Relaxed point defects in BaCaFeN2 (C2/m)

Each is one defect in a periodic cell, named by the atoms that it adds and removes. Nearby atoms may have rearranged, and its site needn't be the most stable one. Unless it was free, the lattice is the bulk crystal's, which may come from another functional.

One Fe vacancy (Ba16Ca16Fe15N32, net moment 2 μB), relaxed in r2SCAN:
79
Lattice="-12.5135 0 -0.1065 5.4132 -9.9678 -6.2607 12.5135 -19.9356 0.1065" pbc="T T T"
Fe 0.224 -19.936 -5.613
Fe 0.124 -14.952 -5.581
Fe 0.115 -9.968 -5.568
Fe 6.379 -27.418 -5.464
Fe 12.637 -24.919 -5.475
Fe 6.426 -22.401 -5.512
Fe 6.426 -17.47 -5.512
Fe 6.379 -12.453 -5.464
Ca 8.854 -19.936 -5.39
Ca -4.105 -9.968 -5.304
Ca 8.421 -24.889 -5.217
Ca 2.174 -22.447 -5.247
Ca 2.174 -17.425 -5.247
Ca 8.421 -14.982 -5.217
N -1.703 -14.933 -5.18
Ca 2.158 -12.454 -5.222
N -1.715 -9.968 -5.155
N 4.548 -27.411 -5.06
Ca 14.672 -27.417 -5.115
N 10.81 -24.938 -5.074
N 4.583 -22.385 -5.082
N 4.583 -17.486 -5.082
N 4.548 -12.46 -5.06
N 8.198 -22.345 -4.914
N 1.822 -19.936 -4.9
N 8.198 -17.526 -4.914
N 1.862 -14.966 -4.923
N -4.393 -12.457 -4.926
N 1.853 -9.968 -4.929
N 8.121 -27.414 -4.82
N 14.375 -24.905 -4.817
N 11.297 -19.936 -4.566
Ba -1.795 -12.462 -4.05
Ba -1.795 -7.473 -4.05
Ba 4.484 -24.905 -4.013
Ba -1.752 -17.387 -4.004
Ba 4.484 -14.966 -4.013
Ba 10.762 -22.484 -3.897
Ba 4.543 -19.936 -3.948
Ba 4.429 -9.968 -3.903
Ba 7.277 -22.412 -2.194
Ba 0.912 -19.936 -2.224
Ba 7.277 -17.46 -2.194
Ba 1.003 -14.98 -2.225
Ba 0.954 -9.968 -2.19
Ba -5.265 -7.543 -2.208
Ba 1.003 -4.956 -2.225
Ba 7.248 -12.392 -2.101
N -2.647 -12.473 -1.35
N 3.383 -9.968 -1.448
N -2.647 -7.463 -1.35
N -8.92 -4.967 -1.441
N 3.582 -19.936 -1.318
N 3.594 -14.969 -1.335
N -2.658 -2.497 -1.348
N 9.855 -17.438 -1.242
N -5.351 -5.002 -1.204
N 7.148 -19.936 -1.08
N 0.9 -17.459 -1.086
N 7.162 -14.933 -1.098
N 0.892 -12.523 -1.131
Ca 3.256 -12.415 -1.081
Ca 3.256 -7.521 -1.081
N 0.892 -7.413 -1.131
Ca -9.227 -2.482 -1.072
N 0.9 -2.477 -1.086
Ca 3.287 -17.453 -0.966
Ca -2.964 -14.956 -1.043
N -5.1 -9.968 -1.038
Ca -2.773 -9.968 -1.019
Ca -2.964 -4.979 -1.043
Ca 9.557 -19.936 -0.923
Fe -7.179 -4.998 -0.797
Fe 5.324 -19.936 -0.665
Fe -0.924 -17.44 -0.677
Fe 5.334 -14.938 -0.691
Fe -0.909 -12.492 -0.694
Fe -0.909 -7.443 -0.694
Fe -0.924 -2.496 -0.677
